Relaxed surfaces of TiCuSi (Pnma)

Miller indices refer to the conventional cell with roughly a = 6.2 Å, b = 3.7 Å, c = 7.1 Å. A slab's termination, or an adsorbate's site, needn't be the most stable one. Unless it was free, the lattice is the bulk crystal's, which may come from another functional.

A (210) slab (20 Cu, 20 Si and 20 Ti atoms), relaxed in r2SCAN:
60
Lattice="7.0804 0 0 0 9.6849 0 0 0 25.5801" pbc="T T F"
Si 6.223 2.268 7.335
Si 4.398 7.11 7.335
Ti 4.918 4.58 7.658
Ti 5.702 9.423 7.658
Cu 3.968 1.793 7.938
Cu 6.653 6.636 7.938
Cu 0.429 4.1 8.119
Cu 3.111 8.943 8.119
Si 2.682 3.639 8.536
Si 0.858 8.481 8.536
Ti 1.266 1.387 8.563
Ti 2.274 6.229 8.563
Si 4.362 0.334 9.759
Si 6.258 5.177 9.759
Ti 5.779 2.625 9.947
Ti 4.842 7.468 9.947
Cu 3.978 4.692 10.269
Cu 6.642 9.535 10.269
Cu 3.07 2.126 10.522
Cu 0.47 6.968 10.522
Ti 1.298 4.189 10.9
Ti 2.242 9.031 10.9
Si 0.831 1.627 11.09
Si 2.71 6.469 11.09
Si 4.361 3.219 12.121
Si 6.259 8.061 12.121
Ti 4.84 0.651 12.295
Ti 5.78 5.494 12.295
Cu 6.599 2.758 12.653
Cu 4.021 7.6 12.653
Cu 0.481 0.12 12.927
Cu 3.059 4.962 12.927
Ti 2.24 2.226 13.285
Ti 1.3 7.069 13.285
Si 0.821 4.501 13.459
Si 2.719 9.344 13.459
Si 6.25 1.251 14.49
Si 4.371 6.093 14.49
Ti 4.839 3.531 14.68
Ti 5.782 8.374 14.68
Cu 4.01 0.752 15.058
Cu 6.61 5.594 15.058
Cu 0.438 3.028 15.311
Cu 3.102 7.87 15.311
Ti 1.301 0.252 15.633
Ti 2.239 5.095 15.633
Si 2.718 2.543 15.821
Si 0.822 7.386 15.821
Ti 5.815 1.491 17.017
Si 6.222 4.081 17.044
Ti 4.806 6.333 17.017
Si 4.398 8.924 17.044
Cu 3.969 3.62 17.461
Cu 6.652 8.462 17.461
Cu 3.113 1.084 17.642
Cu 0.428 5.927 17.642
Ti 1.378 3.14 17.922
Ti 2.162 7.982 17.922
Si 0.857 0.61 18.246
Si 2.683 5.452 18.246

A (112) slab (20 Cu, 20 Si and 20 Ti atoms), relaxed in r2SCAN:
60
Lattice="7.2106 0 0 -3.3457 9.5358 0 0 0 25.4578" pbc="T T F"
Si 2.159 4.764 7.415
Si -0.687 7.191 7.366
Cu 0.771 8.992 7.516
Ti 4.159 6.392 7.809
Ti 6.029 1.623 7.921
Cu 1.466 2.575 7.868
Cu 4.252 3.719 8.033
Ti -0.358 4.651 8.24
Si 3.512 1.55 8.397
Si 2.937 8.622 8.368
Ti -1.827 9.351 8.366
Cu 1.444 6.735 8.534
Cu -1.036 7.005 9.711
Si 0.222 2.683 9.803
Si 4.779 5.116 9.876
Ti 2.282 4.385 10.047
Ti 0.821 9.064 10.113
Cu 6.847 0.454 10.255
Cu 2.281 1.608 10.431
Ti 4.919 2.54 10.522
Ti 3.46 7.266 10.651
Si 0.987 6.493 10.86
Si -1.65 8.936 10.945
Cu -0.397 4.609 11.017
Si 5.501 0.573 12.147
Cu 4.249 4.899 12.119
Si 2.856 3.041 12.194
Ti 0.381 2.231 12.419
Ti -1.093 6.931 12.508
Cu 1.601 7.909 12.636
Cu -3.014 9.023 12.822
Ti 3.026 0.465 12.95
Ti 1.551 5.166 13.039
Cu 4.894 2.498 13.338
Si -0.923 4.355 13.264
Si 3.642 6.823 13.311
Cu 2.329 2.787 14.441
Si 0.237 7.997 14.513
Si 0.945 0.903 14.597
Ti 5.683 0.131 14.807
Ti 4.224 4.856 14.936
Cu -0.349 5.788 15.026
Cu 2.296 6.943 15.203
Ti -2.235 7.868 15.345
Ti -0.35 3.012 15.411
Si 4.364 2.281 15.581
Cu 2.969 0.391 15.747
Si 1.711 4.714 15.655
Cu 0.488 0.662 16.924
Si -1.579 5.847 17.061
Ti 0.414 7.582 17.092
Si 2.86 8.31 17.09
Ti 2.291 2.746 17.218
Cu 4.891 3.678 17.425
Ti 3.114 5.774 17.537
Ti 4.984 1.004 17.649
Cu 0.467 4.821 17.59
Cu -2.184 7.94 17.942
Si -0.227 2.632 18.043
Si 2.62 0.205 18.092

A (101) slab (12 Cu, 12 Si and 12 Ti atoms), relaxed in r2SCAN:
36
Lattice="3.7329 0 0 0 9.391 0 0 0 27.2215" pbc="T T F"
Si 0.933 0.281 7.295
Ti 2.8 2.19 7.592
Ti 0.933 7.076 7.728
Cu 2.8 5.152 8.029
Si 0.933 3.817 8.286
Cu 2.8 9.08 8.559
Cu 0.933 1.655 9.399
Si 2.8 6.934 9.53
Cu 0.933 5.573 9.989
Ti 2.8 3.564 10.344
Ti 0.933 8.446 10.477
Si 2.8 0.976 10.593
Si 0.933 4.366 12
Ti 2.8 6.299 12.053
Ti 0.933 1.753 12.236
Cu 2.8 9.129 12.594
Si 0.933 7.832 13.049
Cu 2.8 3.688 13.206
Cu 0.933 5.703 14.015
Si 2.8 1.559 14.172
Cu 0.933 0.262 14.628
Ti 2.8 7.638 14.985
Ti 0.933 3.092 15.169
Si 2.8 5.025 15.222
Si 0.933 8.415 16.628
Ti 2.8 0.945 16.745
Ti 0.933 5.827 16.878
Cu 2.8 3.818 17.232
Si 0.933 2.457 17.692
Cu 2.8 7.736 17.823
Cu 0.933 0.311 18.663
Si 2.8 5.574 18.936
Cu 0.933 4.239 19.192
Ti 2.8 2.315 19.494
Ti 0.933 7.201 19.629
Si 2.8 9.11 19.926

A (013) slab (24 Cu, 24 Si and 24 Ti atoms), relaxed in r2SCAN:
72
Lattice="6.1692 0 0 0 13.2492 0 0 0 25.4601" pbc="T T F"
Si 1.483 3.378 7.42
Si 1.601 10.002 7.42
Ti 0.071 1.204 7.58
Ti 3.014 7.828 7.58
Cu 0.914 5.63 7.716
Cu 2.171 12.254 7.716
Cu 5.327 3.703 7.84
Si 4.742 6.003 7.818
Cu 3.927 10.327 7.84
Si 4.511 12.628 7.818
Ti 3.194 1.596 8.213
Ti 6.06 8.221 8.213
Ti 2.993 4.586 9.209
Ti 0.092 11.211 9.209
Si 1.418 0.307 9.542
Si 1.667 6.931 9.542
Cu 0.988 2.624 9.657
Cu 2.097 9.249 9.657
Cu 5.184 0.465 9.866
Si 4.766 2.775 9.885
Cu 4.07 7.09 9.866
Si 4.488 9.4 9.885
Ti 6.054 5.12 10.159
Ti 3.2 11.745 10.159
Ti 2.98 1.472 11.32
Ti 0.105 8.097 11.32
Si 1.676 3.808 11.533
Si 1.409 10.433 11.533
Cu 2.154 6.067 11.627
Cu 0.931 12.692 11.627
Cu 4.047 3.989 11.801
Cu 5.207 10.614 11.801
Si 4.525 6.267 11.971
Si 4.729 12.892 11.971
Ti 6.049 1.99 12.119
Ti 3.204 8.614 12.119
Ti 0.12 4.949 13.341
Ti 2.965 11.574 13.341
Si 1.644 0.672 13.49
Si 1.44 7.297 13.49
Cu 2.122 2.95 13.659
Cu 0.962 9.574 13.659
Cu 4.015 0.872 13.833
Cu 5.239 7.497 13.833
Si 4.493 3.131 13.927
Si 4.76 9.755 13.927
Ti 3.189 5.467 14.14
Ti 6.065 12.091 14.14
Ti 0.115 1.819 15.301
Ti 2.969 8.443 15.301
Si 1.403 4.164 15.575
Cu 0.985 6.474 15.594
Si 1.681 10.788 15.575
Cu 2.099 13.098 15.594
Cu 5.181 4.315 15.803
Cu 4.073 10.94 15.803
Si 4.503 0.008 15.918
Si 4.751 6.632 15.918
Ti 3.176 2.353 16.251
Ti 6.077 8.978 16.251
Ti 2.975 5.343 17.247
Ti 0.109 11.968 17.247
Si 1.427 0.936 17.642
Cu 0.842 3.236 17.621
Si 1.658 7.56 17.642
Cu 2.243 9.861 17.621
Cu 5.255 1.309 17.744
Cu 3.999 7.934 17.744
Ti 6.098 5.735 17.88
Ti 3.156 12.36 17.88
Si 4.686 3.561 18.04
Si 4.568 10.186 18.04
